Relaxed structures from a DFT study of an O vacancy near the interface of amorphous Al2O3 on amorphous InGaZnO4

They can include metastable forms and reference structures, such as a clean host or a free molecule. Learned potentials proposed many of the starting structures, and made any amorphous part.

A reaction's end (Al52Ga20H2In20O157Zn20, charge +2), relaxed in r2SCAN:
271
Lattice="11 0 0 0 11 0 0 0 25.6374" pbc="T T T"
O 7.567 9.485 0.221
O 0.275 9.919 0.241
Ga 8.3 3.759 0.31
In 2.579 3.953 0.495
Zn 6.968 0.263 0.699
Zn 3.555 0.541 0.68
O 5.692 7.191 0.652
In 9.405 9.093 1.038
Ga 5.694 5.307 1.067
O 8.964 5.335 1.101
In 3.572 7.514 1.088
O 5.854 3.242 1.171
In 10.943 6.149 1.17
O 1.389 7.724 1.151
O 3.84 5.383 1.345
O 9.091 2.668 1.605
Zn 10.994 2.907 1.638
O 3.32 9.837 1.628
O 0.417 0.98 1.741
O 3.101 2.204 1.655
Zn 1.444 9.649 1.846
O 0.925 4.49 2.193
O 5.808 0.297 2.37
O 8.754 10.635 2.424
O 9.621 7.564 2.539
Ga 5.749 2.134 2.562
O 6.381 5.579 2.863
Zn 8.431 5.837 2.944
Ga 10.329 0.329 3.049
O 4.267 7.718 3.104
Ga 2.822 2.038 3.443
Zn 8.814 2.915 3.484
O 0.359 9.756 3.498
In 4.231 9.903 3.516
O 7.119 2.133 3.819
O 1.002 6.73 3.75
O 4.569 2.718 3.895
Zn 4.944 4.727 3.929
Ga 1.316 4.891 3.983
Ga 10.695 8.013 3.981
In 7.325 10.937 4.088
O 2.901 0.408 4.251
O 9.342 4.566 4.268
Zn 2.825 7.148 4.259
In 6 7.343 4.285
O 1.62 3.032 4.366
O 10.075 1.492 4.457
O 5.973 9.414 4.513
O 3.181 5.222 4.588
O 7.902 6.918 4.976
Zn 1.542 10.226 5.033
O 2.893 8.86 5.131
O 8.719 10.052 5.411
Ga 5.738 2.471 5.465
O 6.14 4.292 5.519
Zn 0.101 2.962 5.618
O 10.624 8.159 5.795
O 6.623 0.952 5.946
O 0.834 4.906 5.94
In 8.232 5.018 5.941
O 5.051 6.864 6.146
In 9.707 0.55 6.393
In 2.794 4.075 6.39
In 8.612 8.248 6.542
O 4.178 2.384 6.6
Zn 0.243 6.543 6.719
O 0.744 10.769 6.731
In 3.828 8.314 6.912
Zn 2.78 0.953 7.007
O 9.741 2.616 7.026
O 1.516 2.501 7.14
Zn 5.621 5.4 7.347
O 4.121 10.43 7.292
O 9.35 6.329 7.377
O 1.7 7.693 7.615
In 6.315 10.844 7.628
O 7.394 4.428 7.784
O 7.027 8.854 7.782
Ga 0.768 9.296 7.857
O 8.425 0.427 8.092
O 3.977 4.537 8.093
In 8.059 2.552 8.469
Ga 4.403 2.708 8.554
O 6.062 1.859 8.669
In 0.232 3.065 8.688
O 10.093 9.081 8.668
Zn 8.494 5.534 9.002
O 4.127 8.355 9.025
O 3.281 1.192 9.12
Ga 3.821 10.262 9.195
O 5.916 6.13 9.273
O 1.893 9.821 9.327
O 9.423 3.819 9.589
Zn 2.228 7.631 9.569
In 6.24 8.175 9.586
O 5.65 10.37 9.812
O 10.803 1.31 9.864
In 9.318 10.839 9.89
O 1.603 3.862 10.023
Zn 1.562 0.561 10.086
Ga 4.618 5.27 10.245
O 8.305 7.074 10.223
Ga 9.972 7.904 10.161
O 4.52 3.401 10.386
O 0.484 6.948 10.38
Zn 6.116 1.226 10.556
O 8.065 1.446 10.589
O 3.192 6.424 10.746
Ga 2.851 2.971 11.151
O 9.743 9.372 11.332
In 9.537 2.615 11.448
In 1.185 5.356 11.574
O 2.145 1.376 11.704
Zn 7.398 6.502 11.923
O 3.429 9.31 11.855
H 6.973 4.236 12.026
O 5.404 5.815 12.009
Ga 4.248 7.49 11.951
O 5.96 8.382 11.973
O 5.262 1.173 12.245
O 10.722 3.95 12.316
O 7.861 4.516 12.305
Zn 5.04 10.288 12.396
O 2.763 4.208 12.474
O 10.152 1.111 12.877
Ga 1.007 1.202 13.126
Ga 9.832 8.936 13.127
O 8.334 7.72 13.26
Ga 2.322 9.086 13.338
Zn 4.1 5.084 13.429
O 0.582 8.257 13.431
O 3.34 7.262 13.518
Ga 5.798 2.121 13.689
H 5.313 3.653 13.658
O 0.815 5.618 13.698
Ga 6.736 8.441 13.831
O 7.631 2.355 13.95
O 1.581 10.706 13.959
Al 0.184 4.037 14.065
Al 8.043 4.072 14.063
O 6.262 10.181 14.067
O 1.107 2.564 14.292
O 9.51 9.924 14.619
Al 0.7 6.99 14.696
In 9.269 1.058 14.824
O 9.578 3.888 14.836
O 7.427 5.49 14.958
O 3.176 9.201 15.082
O 5.765 7.586 15.242
O 4.166 5.659 15.34
O 5.283 1.463 15.369
Al 3.694 7.497 15.354
O 10.217 7.203 15.605
Al 2.022 10.399 15.71
Al 6.166 10.942 15.665
O 2.03 6.79 15.8
O 3.094 3.409 15.857
Al 5.846 5.72 15.866
Al 8.636 6.468 16.034
Al 1.437 2.508 16.078
O 0.711 4.263 16.118
Al 2.456 5.044 16.131
Al 9.863 8.953 16.092
O 7.811 0.298 16.217
O 2.285 0.994 16.315
O 8.195 8.229 16.32
O 10.562 1.881 16.387
O 0.515 9.619 16.372
Al 4.584 2.74 16.458
Al 9.886 3.572 16.683
O 5.805 4.061 16.671
O 5.54 9.747 16.789
Al 6.543 8.233 16.95
O 8.93 5.11 17.145
O 8.121 2.763 17.217
O 6.701 6.379 17.34
O 4.016 7.639 17.309
Al 7.317 4.26 17.606
O 2.751 10.13 17.659
Al 7.911 1.122 17.789
O 2.568 5.197 17.892
Al 4.221 9.294 17.872
O 4.309 1.933 17.967
O 1.545 2.565 18.071
Al 1.004 9.56 18.097
Al 2.642 1.04 18.171
Al 2.77 6.867 18.362
O 10.324 3.486 18.505
O 10.196 9.071 18.534
O 1.4 7.928 18.576
O 6.495 0.513 18.652
O 9.357 0.781 18.738
Al 10.909 1.777 18.7
Al 1.185 4.294 18.661
O 6.776 8.486 18.713
O 0.904 0.193 18.831
O 0.126 5.722 18.863
Al 7.227 6.764 19.15
Al 9.472 5.022 19.234
O 7.484 4.712 19.307
O 8.962 6.807 19.315
Al 10.716 7.409 19.273
Al 5.131 1.486 19.505
O 4.573 9.323 19.642
Al 9.493 10.272 19.66
Al 6.398 9.948 19.816
O 3.35 0.848 19.9
O 3.479 6.731 19.975
O 5.967 6.365 20.334
O 1.882 4.239 20.364
O 0.464 1.902 20.467
O 6.008 2.783 20.463
O 8.011 10.17 20.522
Al 0.999 0.181 20.733
Al 6.16 4.602 20.796
Al 4.869 7.739 20.77
O 2.073 9.733 20.843
O 5.585 0.329 20.895
O 9.789 4.694 20.955
O 0.121 7.451 21
Al 3.768 10.429 20.979
Al 2.963 5.464 21.083
O 10.466 10.35 21.08
Al 1.308 2.993 21.501
O 6.233 8.755 21.457
O 4.393 4.556 21.637
Al 6.616 1.644 21.838
Al 0.074 5.772 21.837
Al 1.671 8.162 21.782
O 3.636 8.273 22.013
O 1.847 6.283 22.178
Al 7.606 9.61 22.155
O 8.278 2.337 22.261
O 7.198 4.853 22.299
Al 8.879 4.19 22.403
O 1.017 0.456 22.54
O 2.704 2.449 22.509
O 0.456 3.983 22.654
O 3.88 10.93 22.776
Al 4.154 3.361 22.926
Al 10.619 10.235 22.879
O 6.999 0.096 23.022
O 9.077 9.075 23.002
O 5.619 2.387 23.137
O 9.793 5.934 23.1
Al 2.482 0.85 23.32
O 0.775 8.848 23.28
O 5.032 6.445 23.576
Al 4.15 7.915 23.645
Al 6.585 5.763 23.703
Al 9.285 7.457 23.772
Al 5.361 10.834 23.764
Al 8.717 1.723 23.884
O 10.014 0.536 24.191
O 9.323 3.544 24.215
O 7.584 7.168 24.197
Al 0.107 3.948 24.346
O 5.364 9.126 24.256
O 4.068 3.482 24.692
O 2.834 8.049 24.781
O 2.153 0.535 24.978
Al 5.723 2.648 25.025
Al 1.049 8.395 25.02
O 6.698 4.614 25.092
O 7.512 1.958 25.19
O 1.002 5.164 25.227
O 10.273 7.663 25.238
Al 6.56 8.223 25.204
O 5.209 0.815 25.252
O 0.603 2.589 25.353
Al 0.449 0.753 25.504

A reaction's end (Al52Ga20H2In20O157Zn20, charge +2), relaxed in r2SCAN:
271
Lattice="11 0 0 0 11 0 0 0 25.6374" pbc="T T T"
O 7.581 9.49 0.225
Ga 8.31 3.762 0.317
O 0.287 9.924 0.251
In 2.59 3.954 0.502
O 5.702 7.188 0.649
Zn 6.988 0.267 0.72
Zn 3.576 0.537 0.696
In 9.415 9.099 1.049
Ga 5.704 5.306 1.073
O 8.977 5.34 1.097
In 3.587 7.518 1.095
O 5.87 3.247 1.173
In 10.954 6.156 1.182
O 1.402 7.727 1.157
O 3.851 5.385 1.351
O 9.098 2.673 1.615
Zn 10.999 2.91 1.646
O 3.325 9.836 1.642
O 3.109 2.203 1.657
O 0.423 0.984 1.753
Zn 1.449 9.647 1.86
O 0.933 4.49 2.189
O 5.804 0.299 2.372
O 8.751 10.645 2.428
O 9.607 7.569 2.548
Ga 5.746 2.136 2.562
O 6.388 5.586 2.869
Zn 8.432 5.836 2.938
Ga 10.325 0.34 3.058
O 4.282 7.717 3.108
Ga 2.819 2.042 3.446
Zn 8.81 2.92 3.495
O 0.341 9.753 3.494
In 4.235 9.905 3.532
O 0.982 6.732 3.731
O 7.116 2.134 3.814
O 4.565 2.728 3.886
Zn 4.938 4.739 3.935
Ga 1.3 4.892 3.981
Ga 10.677 8.011 3.996
In 7.331 10.945 4.103
Zn 2.812 7.146 4.225
O 2.897 0.412 4.261
O 9.328 4.579 4.267
In 6.014 7.348 4.296
O 1.606 3.029 4.359
O 10.06 1.493 4.47
O 5.981 9.419 4.517
O 3.166 5.227 4.58
O 7.909 6.94 5.011
Zn 1.532 10.216 5.015
O 2.88 8.848 5.113
Ga 5.722 2.474 5.46
O 6.135 4.291 5.517
O 8.709 10.062 5.451
Zn 0.082 2.963 5.624
O 10.628 8.163 5.812
O 6.615 0.962 5.939
O 0.806 4.91 5.915
In 8.226 5.029 5.949
O 5.059 6.853 6.146
In 9.702 0.561 6.431
In 2.76 4.074 6.377
O 4.141 2.372 6.561
In 8.617 8.263 6.591
Zn 0.227 6.528 6.735
O 0.743 10.767 6.708
Zn 2.732 0.955 6.942
In 3.801 8.274 6.896
O 9.706 2.631 7.028
O 1.474 2.513 7.128
O 4.131 10.41 7.218
Zn 5.6 5.38 7.349
O 9.341 6.333 7.403
O 1.692 7.67 7.605
In 6.306 10.851 7.616
O 7.382 4.438 7.785
O 7.014 8.873 7.83
Ga 0.726 9.269 7.812
O 8.389 0.436 8.121
O 3.954 4.519 8.062
In 8.045 2.565 8.47
Ga 4.351 2.707 8.513
O 6.027 1.875 8.622
O 10.051 9.067 8.63
In 0.205 3.04 8.721
O 3.248 1.183 9.048
Zn 8.467 5.534 9.022
O 4.131 8.348 9.007
Ga 3.772 10.258 9.075
O 5.886 6.096 9.279
O 1.879 9.796 9.257
O 9.402 3.831 9.611
Zn 2.203 7.648 9.578
In 6.234 8.126 9.597
O 10.833 1.224 9.715
O 5.532 10.412 9.861
In 9.292 10.899 9.943
Zn 1.561 0.534 10.047
O 1.644 3.874 9.957
Ga 9.919 7.906 10.131
Ga 4.636 5.248 10.313
O 8.251 7.061 10.264
O 4.51 3.367 10.386
O 0.435 6.944 10.353
Zn 6.055 1.401 10.526
O 8.01 1.496 10.599
O 3.168 6.402 10.733
Ga 2.814 2.975 11.143
O 9.707 9.374 11.308
In 1.135 5.325 11.508
In 9.254 2.838 11.586
O 2.157 1.35 11.673
O 3.185 9.233 11.747
Zn 4.779 10.31 11.825
Ga 4.175 7.52 11.928
O 5.379 5.902 12.037
Zn 7.465 6.25 12.016
O 5.784 8.574 12.039
O 5.233 1.1 12.227
O 10.941 3.702 12.24
O 8.011 4.428 12.387
O 2.744 4.217 12.468
O 10.07 1.145 12.848
Ga 0.926 1.246 13.038
Ga 9.754 8.915 13.1
H 5.518 3.699 13.156
O 8.209 7.775 13.227
Ga 2.213 9.123 13.319
Zn 3.916 5.288 13.411
O 0.52 8.252 13.405
O 3.293 7.268 13.513
O 0.66 5.607 13.615
Ga 6.157 1.228 13.746
H 5.085 3.436 13.715
Ga 6.633 8.581 13.779
O 1.499 10.747 13.935
O 7.65 2.242 13.997
Al 0.184 3.978 14.015
Al 8.017 4.007 14.072
O 1.101 2.512 14.314
O 6.456 10.38 14.269
Al 0.66 6.962 14.642
O 9.498 9.921 14.592
O 9.581 3.792 14.826
In 9.37 1.045 14.868
O 7.423 5.466 14.956
O 3.104 9.209 15.049
O 5.751 7.645 15.221
O 4.166 5.681 15.332
Al 3.653 7.52 15.356
O 5.395 1.425 15.469
O 10.199 7.216 15.566
O 1.998 6.752 15.737
Al 1.975 10.428 15.679
O 3.125 3.407 15.84
Al 5.846 5.733 15.839
Al 8.634 6.472 16
Al 6.286 10.964 15.992
Al 1.462 2.504 16.083
O 0.726 4.256 16.096
Al 2.457 5.034 16.133
Al 9.841 8.962 16.058
O 2.311 0.992 16.322
O 8.197 8.222 16.344
O 7.979 0.262 16.368
Al 4.617 2.734 16.449
O 0.478 9.653 16.383
O 10.601 1.874 16.46
O 5.819 4.068 16.641
Al 9.916 3.584 16.681
O 5.526 9.693 16.864
Al 6.547 8.2 16.967
O 8.952 5.128 17.12
O 8.144 2.791 17.237
O 6.684 6.369 17.334
O 3.965 7.627 17.299
Al 7.33 4.295 17.584
O 2.744 10.13 17.673
Al 7.99 1.179 17.879
O 2.569 5.196 17.889
Al 4.183 9.261 17.908
O 4.322 1.949 17.971
O 1.58 2.577 18.081
Al 0.995 9.575 18.103
Al 2.661 1.037 18.177
Al 2.753 6.856 18.385
O 10.357 3.51 18.509
O 6.506 0.523 18.602
O 1.4 7.939 18.573
O 10.213 9.092 18.59
Al 10.948 1.797 18.709
Al 1.201 4.297 18.685
O 6.789 8.461 18.733
O 0.921 0.206 18.847
O 9.392 0.841 18.853
O 0.153 5.737 18.89
Al 9.497 5.03 19.246
Al 7.244 6.749 19.168
O 7.498 4.727 19.295
O 8.979 6.807 19.327
Al 10.724 7.425 19.294
Al 5.146 1.49 19.501
O 4.581 9.307 19.659
Al 9.516 10.292 19.701
Al 6.41 9.925 19.822
O 3.379 0.844 19.901
O 3.487 6.731 19.985
O 5.975 6.357 20.347
O 1.905 4.246 20.38
O 0.501 1.917 20.48
O 6.035 2.78 20.462
O 8.018 10.171 20.526
Al 1.012 0.192 20.754
Al 6.173 4.598 20.804
Al 4.883 7.733 20.788
O 5.616 0.325 20.875
O 2.084 9.742 20.858
O 9.804 4.694 20.965
O 0.136 7.459 21.02
Al 3.782 10.428 20.987
Al 2.981 5.469 21.104
O 10.48 10.368 21.119
Al 1.334 3.002 21.521
O 6.249 8.751 21.465
O 4.411 4.552 21.643
Al 6.636 1.64 21.843
Al 1.683 8.171 21.799
Al 0.09 5.777 21.851
O 3.648 8.278 22.024
O 1.863 6.29 22.194
Al 7.62 9.61 22.163
O 8.296 2.336 22.27
O 7.214 4.852 22.303
Al 8.894 4.191 22.413
O 2.726 2.452 22.523
O 1.039 0.466 22.561
O 0.477 3.993 22.666
O 3.905 10.939 22.777
Al 4.175 3.363 22.937
Al 10.637 10.245 22.907
O 7.008 0.095 23.022
O 9.09 9.08 23.015
O 5.638 2.388 23.14
O 9.805 5.937 23.109
Al 2.506 0.854 23.335
O 0.791 8.856 23.296
O 5.045 6.446 23.564
Al 6.599 5.766 23.706
Al 4.164 7.916 23.655
Al 9.298 7.461 23.783
Al 5.378 10.835 23.776
Al 8.738 1.732 23.895
O 10.03 0.542 24.208
O 9.341 3.547 24.221
O 7.595 7.171 24.201
O 5.378 9.126 24.263
Al 0.123 3.955 24.357
O 4.087 3.486 24.7
O 2.849 8.051 24.789
O 2.174 0.535 24.992
Al 5.741 2.65 25.031
Al 1.064 8.398 25.034
O 6.712 4.616 25.093
O 7.528 1.96 25.196
O 1.016 5.173 25.234
O 10.285 7.668 25.249
Al 6.575 8.227 25.212
O 5.224 0.819 25.259
O 0.622 2.594 25.361
Al 0.469 0.758 25.519

A reaction's end (Al52Ga20H2In20O157Zn20, charge +2), relaxed in r2SCAN:
271
Lattice="11 0 0 0 11 0 0 0 25.6374" pbc="T T T"
O 7.565 9.491 0.227
O 0.267 9.926 0.243
Ga 8.27 3.767 0.334
In 2.556 3.951 0.503
O 5.66 7.181 0.604
Zn 6.956 0.266 0.698
Zn 3.552 0.534 0.686
Ga 5.673 5.307 1.082
O 8.95 5.344 1.095
In 3.556 7.516 1.078
O 1.381 7.727 1.134
In 9.401 9.096 1.06
O 5.867 3.24 1.182
In 10.938 6.15 1.174
O 3.82 5.388 1.323
O 3.096 2.203 1.637
O 9.076 2.669 1.607
Zn 10.974 2.906 1.649
O 3.332 9.809 1.595
O 0.408 0.985 1.744
Zn 1.456 9.65 1.845
O 0.928 4.481 2.17
O 5.803 0.28 2.352
O 8.769 10.623 2.44
O 9.632 7.554 2.536
Ga 5.773 2.116 2.57
O 6.382 5.577 2.857
Zn 8.436 5.832 2.954
Ga 10.346 0.313 3.067
O 4.295 7.704 3.086
Ga 2.836 2.025 3.43
Zn 8.821 2.891 3.503
O 0.377 9.74 3.49
In 4.261 9.883 3.488
O 1.025 6.719 3.704
O 7.142 2.079 3.814
O 4.582 2.69 3.888
Zn 4.983 4.696 3.966
Ga 1.338 4.88 3.965
Ga 10.716 7.994 3.976
In 7.35 10.914 4.116
O 2.902 0.368 4.17
Zn 2.846 7.131 4.237
O 1.626 3.018 4.339
O 9.348 4.554 4.254
In 6.014 7.322 4.301
O 10.091 1.478 4.465
O 5.995 9.391 4.5
O 3.205 5.21 4.562
O 7.926 6.908 4.97
Zn 1.581 10.2 5.021
O 2.931 8.832 5.119
O 8.752 10.039 5.436
Ga 5.723 2.425 5.49
O 6.178 4.231 5.506
Zn 0.106 2.966 5.615
O 10.66 8.144 5.782
O 0.853 4.903 5.899
In 8.234 5.001 5.933
O 6.616 0.907 5.952
O 5.108 6.826 6.179
In 9.752 0.538 6.418
In 2.807 4.047 6.363
O 4.157 2.332 6.578
In 8.648 8.233 6.562
Zn 0.281 6.532 6.708
O 0.811 10.759 6.72
In 3.871 8.288 6.902
Zn 2.766 0.936 7.037
O 9.723 2.617 7.005
O 1.499 2.502 7.119
O 4.15 10.395 7.28
O 9.388 6.311 7.355
Zn 5.63 5.398 7.452
O 1.746 7.666 7.613
In 6.342 10.806 7.652
O 7.396 4.451 7.784
O 7.072 8.807 7.849
Ga 0.847 9.291 7.861
O 3.988 4.501 8.029
O 8.431 0.416 8.084
In 8.055 2.554 8.45
Ga 4.389 2.723 8.565
O 10.151 9.1 8.618
O 6.053 1.877 8.657
In 0.248 3.057 8.694
Zn 8.53 5.533 8.979
O 4.179 8.313 9.013
O 3.296 1.183 9.088
Ga 3.851 10.234 9.174
O 1.953 9.802 9.328
O 5.99 6.058 9.439
O 9.448 3.83 9.554
Zn 2.351 7.536 9.551
In 6.263 8.127 9.665
O 10.864 1.265 9.753
O 5.659 10.358 9.811
In 9.344 10.888 9.893
O 1.64 3.927 9.961
Zn 1.606 0.552 10.072
Ga 10.081 7.953 10.101
O 8.455 7.066 10.214
O 4.485 3.393 10.437
O 0.574 6.986 10.394
Zn 6.108 1.241 10.545
O 8.058 1.468 10.536
Ga 4.791 5.221 10.542
O 3.288 6.377 10.8
Ga 2.781 3.021 11.165
O 9.818 9.4 11.292
In 9.378 2.76 11.468
In 1.121 5.35 11.563
O 2.143 1.391 11.696
O 5.906 8.371 11.938
O 3.368 9.256 11.896
Zn 8.121 6.27 11.956
Ga 4.217 7.46 12.043
O 5.178 1.105 12.181
O 10.993 3.662 12.23
O 8.203 4.426 12.249
O 5.35 5.768 12.316
Zn 5.002 10.241 12.335
O 2.622 4.228 12.54
O 10.07 1.12 12.819
Ga 0.926 1.233 13.052
Ga 9.84 9 13.083
O 8.395 7.738 13.229
Ga 2.248 9.073 13.362
Zn 3.934 5.048 13.547
O 0.511 8.263 13.54
Ga 5.638 2.08 13.624
H 4.967 3.497 13.637
H 6.335 5.42 13.556
O 3.233 7.245 13.569
O 0.376 5.645 13.656
Ga 6.728 8.385 13.706
O 7.479 2.234 13.833
Al 7.989 3.906 13.891
O 1.523 10.73 13.927
Al 0.129 3.95 14.006
O 6.248 10.125 14.021
O 1.057 2.492 14.338
O 6.832 5.171 14.416
O 9.485 9.982 14.563
In 9.202 1.115 14.759
O 9.492 3.607 14.755
Al 0.527 6.944 14.759
O 3.083 9.196 15.125
O 5.861 7.567 15.206
O 5.229 1.437 15.361
O 4.106 5.696 15.423
Al 3.556 7.486 15.38
Al 6.143 10.93 15.589
Al 1.963 10.455 15.673
Al 5.817 5.73 15.823
O 1.926 6.722 15.767
O 3.065 3.417 15.869
O 10.253 7.314 15.919
Al 9.867 9.1 16.041
Al 1.417 2.49 16.093
O 0.646 4.247 16.08
O 7.779 0.305 16.166
Al 2.401 5.027 16.163
O 2.31 1.003 16.341
Al 4.566 2.728 16.448
O 0.478 9.752 16.43
O 10.572 1.838 16.489
O 8.263 8.46 16.548
Al 9.861 3.526 16.62
O 5.783 4.087 16.686
O 5.509 9.759 16.748
O 8.834 5.015 16.887
Al 8.875 6.777 16.929
Al 6.543 8.29 16.873
O 8.094 2.693 17.232
O 6.808 6.418 17.224
O 3.989 7.638 17.295
Al 7.317 4.191 17.555
O 2.759 10.148 17.724
Al 7.877 1.051 17.768
O 2.526 5.196 17.917
Al 4.225 9.298 17.869
O 4.308 1.958 17.986
O 1.537 2.587 18.078
Al 1.031 9.588 18.134
Al 2.643 1.047 18.194
Al 2.802 6.852 18.383
O 10.275 3.496 18.479
O 6.465 0.461 18.649
Al 10.867 1.76 18.606
O 1.437 7.917 18.552
O 9.321 0.742 18.731
Al 1.172 4.274 18.698
O 6.647 8.425 18.7
O 10.282 9.077 18.673
O 0.899 0.228 18.844
O 8.944 6.804 18.808
O 0.094 5.708 18.882
Al 7.126 6.714 19.079
O 7.514 4.759 19.236
Al 9.461 4.953 19.235
Al 10.811 7.425 19.251
Al 5.127 1.476 19.512
O 4.537 9.321 19.661
Al 9.485 10.275 19.695
Al 6.36 9.924 19.82
O 3.349 0.86 19.926
O 3.485 6.712 19.999
O 5.953 6.334 20.332
O 0.409 1.944 20.438
O 1.847 4.25 20.397
O 6.023 2.793 20.45
O 7.988 10.076 20.499
Al 0.945 0.229 20.737
Al 6.108 4.588 20.846
Al 4.854 7.735 20.794
O 1.997 9.749 20.828
O 5.597 0.333 20.903
O 9.694 4.799 20.958
O 0.051 7.451 20.994
Al 3.713 10.41 20.985
Al 2.934 5.465 21.114
O 10.408 10.428 21.133
Al 1.258 2.986 21.516
O 6.208 8.733 21.477
O 4.363 4.539 21.645
Al 6.614 1.646 21.84
Al 1.625 8.195 21.795
Al 0.034 5.793 21.86
O 3.594 8.327 22
O 1.805 6.314 22.174
Al 7.584 9.601 22.161
O 8.27 2.356 22.268
O 7.167 4.859 22.315
Al 8.855 4.213 22.439
O 1 0.503 22.539
O 2.659 2.483 22.536
O 0.363 3.992 22.634
O 3.856 10.951 22.768
Al 4.131 3.353 22.944
Al 10.591 10.271 22.908
O 6.995 0.101 23.015
O 9.054 9.082 23.015
O 5.6 2.384 23.129
O 9.759 5.952 23.121
Al 2.464 0.87 23.331
O 0.747 8.877 23.28
O 5.005 6.478 23.474
Al 4.131 7.951 23.631
Al 6.543 5.783 23.714
Al 9.253 7.473 23.799
Al 5.346 10.859 23.752
Al 8.706 1.741 23.895
O 9.999 0.551 24.204
O 9.296 3.558 24.231
O 7.55 7.182 24.198
O 5.352 9.148 24.247
Al 0.08 3.952 24.353
O 4.06 3.488 24.7
O 2.813 8.056 24.759
O 2.142 0.535 24.983
Al 5.711 2.657 25.036
Al 1.033 8.406 25.023
O 6.662 4.622 25.088
O 5.194 0.827 25.243
O 7.494 1.963 25.189
O 0.987 5.172 25.207
O 10.258 7.674 25.244
Al 6.542 8.249 25.209
O 0.589 2.593 25.347
Al 0.442 0.76 25.523
